Relaxed surfaces of Bi12SiO20 (I23)

Miller indices refer to the conventional cell with roughly a = 10.1 Å. A slab's termination, or an adsorbate's site, needn't be the most stable one. Unless it was free, the lattice is the bulk crystal's, which may come from another functional.

A (100) slab (24 Bi, 40 O and 2 Si atoms), relaxed in r2SCAN with the first 25 atoms held:
66
Lattice="10.1467 0 0 0 10.1467 0 0 0 24.2069" pbc="T T F"
Bi 8.362 3.224 9.625
Bi 1.785 6.922 9.625
O 3.72 2.534 9.651
O 6.426 7.613 9.651
Si 0 0 9.789
O 6.426 2.534 9.927
O 3.72 7.613 9.927
Bi 1.785 3.224 9.953
Bi 8.362 6.922 9.953
O 9.193 0.953 10.742
O 0.953 9.193 10.742
O 2.54 4.936 11.142
O 7.607 5.211 11.142
Bi 3.224 0.164 11.574
Bi 5.238 3.289 11.638
Bi 4.909 6.858 11.638
Bi 6.922 9.982 11.574
O 2 2 11.789
O 8.146 8.146 11.789
O 4.936 1.353 12.329
O 10.009 3.72 12.323
O 0.138 6.426 12.323
O 5.211 8.794 12.329
O 7.074 3.073 12.862
O 3.073 7.074 12.862
O 8.5 0.059 6.148
O 1.645 10.087 6.148
Bi 1.788 4.803 6.598
Bi 8.36 5.344 6.598
Bi 10.116 1.647 6.696
Bi 0.029 8.501 6.696
O 2.813 2.942 6.931
O 7.336 7.205 6.933
O 5.274 1.343 7.082
O 4.874 8.804 7.082
O 0.063 3.805 7.23
O 10.085 6.342 7.23
Bi 7.035 0.184 7.646
Bi 3.11 9.962 7.646
O 8.228 2.031 7.835
O 1.918 8.115 7.835
Bi 4.722 3.162 7.863
Bi 5.426 6.985 7.862
O 7.602 4.933 8.469
O 2.546 5.214 8.469
O 0.809 1.016 8.739
O 9.338 9.13 8.739
Bi 8.387 4.97 13.09
Bi 1.759 5.177 13.09
Bi 0.122 1.847 13.217
Bi 10.024 8.3 13.217
O 2.745 0.023 13.625
O 7.402 10.123 13.625
O 4.252 3.957 13.809
O 5.895 6.189 13.809
Bi 3.48 1.869 14.535
O 1.636 2.644 14.527
O 8.511 7.503 14.527
Bi 6.666 8.278 14.535
O 8.976 2.803 14.811
Si 5.074 5.073 14.759
O 1.171 7.344 14.811
Bi 7.026 2.315 14.852
Bi 3.121 7.831 14.852
O 6.191 4.22 15.562
O 3.956 5.927 15.562

A (100) slab (24 Bi, 40 O and 2 Si atoms), relaxed in r2SCAN with the first 22 atoms held:
66
Lattice="10.1467 0 0 0 10.1467 0 0 0 24.2069" pbc="T T F"
O 8.5 0.059 6.146
O 1.645 10.087 6.146
Bi 1.788 4.803 6.597
Bi 8.36 5.344 6.597
Bi 10.116 1.647 6.695
Bi 0.029 8.501 6.695
O 2.813 2.942 6.93
O 7.336 7.205 6.931
O 5.274 1.343 7.08
O 4.874 8.804 7.081
O 0.063 3.805 7.228
O 10.085 6.342 7.229
Bi 7.035 0.184 7.645
Bi 3.11 9.962 7.644
O 8.228 2.031 7.833
O 1.918 8.115 7.833
Bi 4.722 3.162 7.861
Bi 5.426 6.985 7.86
O 7.602 4.933 8.467
O 2.546 5.214 8.468
O 0.809 1.016 8.737
O 9.338 9.13 8.737
Bi 8.345 3.207 9.634
Bi 1.802 6.939 9.634
O 3.758 2.534 9.668
O 6.389 7.613 9.668
Si 0 0 9.759
O 6.439 2.46 9.947
O 3.707 7.686 9.947
Bi 1.79 3.283 9.96
Bi 8.357 6.864 9.96
O 9.077 0.841 10.67
O 1.07 9.305 10.67
O 2.577 4.862 11.219
O 7.57 5.284 11.219
Bi 3.041 0.123 11.491
Bi 7.106 10.024 11.491
O 1.826 1.837 11.558
Bi 5.271 3.369 11.559
Bi 4.876 6.778 11.559
O 8.321 8.31 11.558
O 10.078 3.761 12.3
O 0.069 6.385 12.3
O 4.566 1.583 12.492
O 5.581 8.563 12.492
O 7.033 3.029 12.841
O 3.114 7.118 12.841
Bi 0.108 1.877 13.215
Bi 8.387 5.004 13.159
Bi 1.76 5.143 13.159
Bi 10.039 8.27 13.214
O 7.523 0.019 13.567
O 2.624 10.128 13.567
O 4.201 4.033 13.755
O 5.946 6.113 13.755
O 1.711 2.738 14.283
O 8.436 7.409 14.283
Bi 3.548 1.857 14.406
Bi 6.598 8.29 14.406
Si 5.074 5.073 14.721
Bi 7.033 2.272 14.824
O 8.979 2.835 14.788
O 1.168 7.312 14.788
Bi 3.113 7.874 14.824
O 6.136 4.15 15.534
O 4.012 5.997 15.534

A (100) slab (24 Bi, 40 O and 2 Si atoms), relaxed in r2SCAN with the first 19 atoms held:
66
Lattice="10.1467 0 0 0 10.1467 0 0 0 24.2069" pbc="T T F"
O 6.191 4.22 6.146
O 3.956 5.927 6.147
Bi 7.026 2.315 6.857
O 8.976 2.803 6.898
Si 5.074 5.073 6.949
O 1.171 7.344 6.898
Bi 3.121 7.831 6.857
Bi 3.48 1.869 7.174
O 1.636 2.644 7.182
O 8.511 7.503 7.182
Bi 6.666 8.278 7.174
O 4.252 3.957 7.9
O 5.895 6.189 7.9
O 2.745 0.023 8.083
O 7.402 10.123 8.083
Bi 0.122 1.847 8.491
Bi 10.024 8.3 8.492
Bi 8.387 4.97 8.619
Bi 1.759 5.177 8.619
O 7.06 3.056 8.858
O 3.086 7.09 8.858
O 4.602 1.596 9.152
O 5.544 8.551 9.152
O 10.065 3.739 9.41
O 0.082 6.408 9.41
O 1.865 1.916 10.067
Bi 5.268 3.357 10.109
Bi 4.878 6.789 10.109
O 8.282 8.231 10.067
Bi 3.121 0.208 10.163
Bi 7.026 9.939 10.163
O 2.588 4.9 10.522
O 7.559 5.247 10.522
O 9.01 0.741 11.124
O 1.136 9.405 11.124
O 6.416 2.399 11.724
O 3.73 7.747 11.724
Bi 1.797 3.312 11.757
Bi 8.35 6.835 11.757
Si 0 0 12.029
O 3.743 2.505 12.014
O 6.404 7.642 12.014
Bi 8.334 3.113 12.063
Bi 1.813 7.033 12.063
O 0.675 1.123 13.048
O 9.472 9.024 13.049
O 7.585 4.861 13.186
O 2.562 5.286 13.186
Bi 4.736 3.146 13.806
Bi 5.412 7.001 13.806
O 8.163 2.062 13.923
O 1.984 8.085 13.923
Bi 7.025 0.173 14.039
Bi 3.121 9.973 14.04
O 0.081 3.809 14.43
O 10.067 6.339 14.43
O 5.252 1.32 14.609
O 4.896 8.828 14.608
O 2.829 2.995 14.727
O 7.319 7.153 14.725
Bi 10.088 1.668 15.066
Bi 1.786 4.852 15.053
Bi 8.362 5.295 15.053
Bi 0.057 8.479 15.066
O 8.517 0.003 15.52
O 1.629 10.143 15.52

A (100) slab with H added as an adsorbate (24 Bi, 1 H, 40 O and 2 Si atoms, net moment 1 μB), relaxed in r2SCAN with the first 22 atoms held:
67
Lattice="10.1467 0 0 0 10.1467 0 0 0 24.2069" pbc="T T F"
O 8.5 0.059 6.146
O 1.645 10.087 6.146
Bi 1.788 4.803 6.597
Bi 8.36 5.344 6.597
Bi 10.116 1.647 6.695
Bi 0.029 8.501 6.695
O 2.813 2.942 6.93
O 7.336 7.205 6.931
O 5.274 1.343 7.08
O 4.874 8.804 7.081
O 0.063 3.805 7.228
O 10.085 6.342 7.229
Bi 7.035 0.184 7.645
Bi 3.11 9.962 7.644
O 8.228 2.031 7.833
O 1.918 8.115 7.833
Bi 4.722 3.162 7.861
Bi 5.426 6.985 7.86
O 7.602 4.933 8.467
O 2.546 5.214 8.468
O 0.809 1.016 8.737
O 9.338 9.13 8.737
Bi 8.372 3.212 9.617
Bi 1.786 6.95 9.631
Si 10.134 0.011 9.745
O 3.783 2.577 9.695
O 6.343 7.535 9.701
Bi 1.812 3.314 9.944
O 6.47 2.49 10.046
Bi 8.327 6.87 10.02
O 3.684 7.71 9.966
O 9.041 0.897 10.586
O 1.037 9.344 10.7
O 2.52 4.919 11.236
Bi 7.036 10.142 11.233
O 7.494 5.335 11.324
Bi 3.011 0.151 11.496
O 1.828 1.886 11.549
O 8.28 8.425 11.502
Bi 4.833 6.841 11.592
Bi 5.295 3.387 11.654
O 10.104 6.444 12.304
O 10.031 3.813 12.376
O 5.579 8.617 12.523
O 4.53 1.604 12.561
O 3.025 7.229 12.833
O 7.031 3.026 12.946
Bi 1.634 5.235 13.142
Bi 0.125 1.883 13.202
Bi 8.306 5.031 13.233
Bi 9.868 8.363 13.192
O 2.515 0.02 13.554
O 4.231 3.958 13.941
O 5.854 6.05 13.9
O 7.587 0.029 14.031
O 8.273 7.397 14.192
O 1.691 2.772 14.292
Bi 3.507 1.863 14.468
Bi 6.485 8.352 14.458
Bi 7.106 1.952 14.788
Si 4.845 5.177 14.838
O 1.008 7.414 14.766
Bi 2.932 8.034 14.792
O 9.003 2.614 14.881
O 3.723 6.108 15.515
O 5.728 4.371 16.009
H 5.908 4.867 16.809

A (100) slab with H added as an adsorbate (24 Bi, 1 H, 40 O and 2 Si atoms, net moment 1 μB), relaxed in r2SCAN with the first 19 atoms held:
67
Lattice="10.1467 0 0 0 10.1467 0 0 0 24.2069" pbc="T T F"
O 6.191 4.22 6.146
O 3.956 5.927 6.147
Bi 7.026 2.315 6.857
O 8.976 2.803 6.898
Si 5.074 5.073 6.949
O 1.171 7.344 6.898
Bi 3.121 7.831 6.857
Bi 3.48 1.869 7.174
O 1.636 2.644 7.182
O 8.511 7.503 7.182
Bi 6.666 8.278 7.174
O 4.252 3.957 7.9
O 5.895 6.189 7.9
O 2.745 0.023 8.083
O 7.402 10.123 8.083
Bi 0.122 1.847 8.491
Bi 10.024 8.3 8.492
Bi 8.387 4.97 8.619
Bi 1.759 5.177 8.619
O 7.053 3.047 8.855
O 3.084 7.105 8.863
O 4.613 1.56 9.17
O 5.533 8.561 9.161
O 10.065 3.732 9.422
O 0.068 6.385 9.385
O 1.922 1.947 10.029
O 8.295 8.238 10.044
Bi 5.284 3.318 10.124
Bi 4.874 6.763 10.065
Bi 3.096 0.154 10.153
Bi 7.04 9.923 10.151
O 7.546 5.226 10.521
O 2.557 4.906 10.557
O 1.037 9.267 10.78
O 9.158 0.911 11.055
O 6.486 2.386 11.717
Bi 1.785 3.254 11.694
Bi 8.294 6.838 11.779
O 3.725 7.686 11.823
Si 0.108 10.132 11.818
O 6.362 7.711 11.873
O 3.732 2.57 12.113
Bi 8.356 3.188 12.087
Bi 1.707 7.072 12.319
O 1.181 0.925 12.667
O 9.439 9.106 12.838
O 7.477 4.92 13.139
O 2.753 5.601 13.494
Bi 5.078 7.335 13.551
Bi 6.581 0.427 13.753
Bi 4.643 3.486 13.864
O 8.157 2.203 13.988
O 1.826 8.449 14.024
O 0.098 6.233 14.146
O 4.805 9.258 14.158
Bi 2.435 0.302 14.325
O 7.603 7.394 14.452
O 5.323 1.737 14.744
H 1.143 2.862 14.801
O 2.843 3.255 14.884
O 0.337 3.418 14.897
Bi 9.58 8.454 14.873
Bi 7.786 5.422 15.116
Bi 1.648 5.158 15.231
O 7.939 10.085 15.401
O 0.575 0.467 15.464
Bi 9.072 1.726 15.812

A (100) slab with H added as an adsorbate (24 Bi, 1 H, 40 O and 2 Si atoms, net moment 1 μB), relaxed in r2SCAN with the first 19 atoms held:
67
Lattice="10.1467 0 0 0 10.1467 0 0 0 24.2069" pbc="T T F"
O 6.191 4.22 6.146
O 3.956 5.927 6.147
Bi 7.026 2.315 6.857
O 8.976 2.803 6.898
Si 5.074 5.073 6.949
O 1.171 7.344 6.898
Bi 3.121 7.831 6.857
Bi 3.48 1.869 7.174
O 1.636 2.644 7.182
O 8.511 7.503 7.182
Bi 6.666 8.278 7.174
O 4.252 3.957 7.9
O 5.895 6.189 7.9
O 2.745 0.023 8.083
O 7.402 10.123 8.083
Bi 0.122 1.847 8.491
Bi 10.024 8.3 8.492
Bi 8.387 4.97 8.619
Bi 1.759 5.177 8.619
O 7.046 3.044 8.864
O 3.08 7.092 8.856
O 4.592 1.583 9.165
O 5.526 8.574 9.193
O 10.059 3.735 9.423
O 0.057 6.394 9.405
O 1.862 1.945 10.027
O 8.286 8.253 10.022
Bi 5.235 3.377 10.07
Bi 7.008 9.945 10.133
Bi 3.075 0.187 10.161
Bi 4.834 6.827 10.2
O 2.607 4.889 10.525
O 7.61 5.194 10.564
O 0.996 9.26 10.851
O 9.093 0.896 11.022
Bi 1.76 3.302 11.692
Bi 8.422 6.872 11.68
Si 0.041 0.001 11.834
O 6.386 2.47 11.793
O 3.687 7.862 11.774
O 3.703 2.491 11.959
O 6.484 7.6 11.954
Bi 8.326 3.153 12.076
Bi 1.822 7.132 12.332
O 1.039 1.007 12.696
O 9.336 9.165 12.871
O 7.647 4.848 13.314
H 4.42 8.686 13.351
O 2.598 5.382 13.45
Bi 6.734 0.162 13.724
Bi 4.73 3.188 13.697
Bi 5.676 6.633 13.823
O 8.077 2.006 13.909
O 1.688 8.498 13.99
O 4.951 8.648 14.175
Bi 2.325 0.524 14.337
O 5.164 1.335 14.486
O 7.72 7.254 14.482
O 2.738 2.847 14.573
O 0.093 6.238 14.712
O 10.092 3.606 14.892
Bi 9.694 8.506 14.91
Bi 1.754 4.7 15.238
Bi 8.431 5.276 15.19
O 0.576 0.561 15.537
O 7.905 10.049 15.464
Bi 9.037 1.791 15.778

A (100) slab (24 Bi, 40 O and 2 Si atoms), relaxed in r2SCAN with the first 19 atoms held:
66
Lattice="10.1467 0 0 0 10.1467 0 0 0 24.2069" pbc="T T F"
O 6.191 4.22 6.146
O 3.956 5.927 6.147
Bi 7.026 2.315 6.857
O 8.976 2.803 6.898
Si 5.074 5.073 6.949
O 1.171 7.344 6.898
Bi 3.121 7.831 6.857
Bi 3.48 1.869 7.174
O 1.636 2.644 7.182
O 8.511 7.503 7.182
Bi 6.666 8.278 7.174
O 4.252 3.957 7.9
O 5.895 6.189 7.9
O 2.745 0.023 8.083
O 7.402 10.123 8.083
Bi 0.122 1.847 8.491
Bi 10.024 8.3 8.492
Bi 8.387 4.97 8.619
Bi 1.759 5.177 8.619
O 7.047 3.043 8.862
O 3.086 7.108 8.872
O 4.596 1.57 9.169
O 5.532 8.565 9.177
O 10.07 3.735 9.421
O 0.06 6.388 9.392
O 1.893 1.931 10.027
O 8.284 8.239 10.031
Bi 5.254 3.347 10.097
Bi 4.874 6.775 10.104
Bi 7.04 9.938 10.147
Bi 3.086 0.171 10.153
O 2.584 4.875 10.532
O 7.557 5.242 10.522
O 1.037 9.235 10.813
O 9.138 0.867 10.987
Bi 1.744 3.279 11.694
Bi 8.371 6.85 11.731
O 6.409 2.46 11.761
Si 0.08 10.119 11.807
O 3.797 7.599 11.94
O 6.42 7.659 11.901
O 3.699 2.522 12.039
Bi 8.34 3.145 12.07
Bi 1.81 7.106 12.388
O 1.103 0.954 12.664
O 9.383 9.13 12.837
O 7.649 4.906 13.172
O 2.526 5.363 13.475
Bi 5.377 7.208 13.704
Bi 6.6 0.323 13.752
Bi 4.615 3.343 13.778
O 8.115 2.143 13.946
O 1.751 8.474 14.044
Bi 2.375 0.414 14.324
O 5.015 9.075 14.357
O 7.627 7.324 14.451
O 0.004 6.259 14.609
O 5.258 1.619 14.676
O 2.742 2.94 14.72
O 10.076 3.662 14.922
Bi 9.562 8.565 14.909
Bi 8.333 5.338 15.064
Bi 1.676 4.76 15.294
O 7.925 10.112 15.407
O 0.591 0.544 15.483
Bi 9.087 1.825 15.777
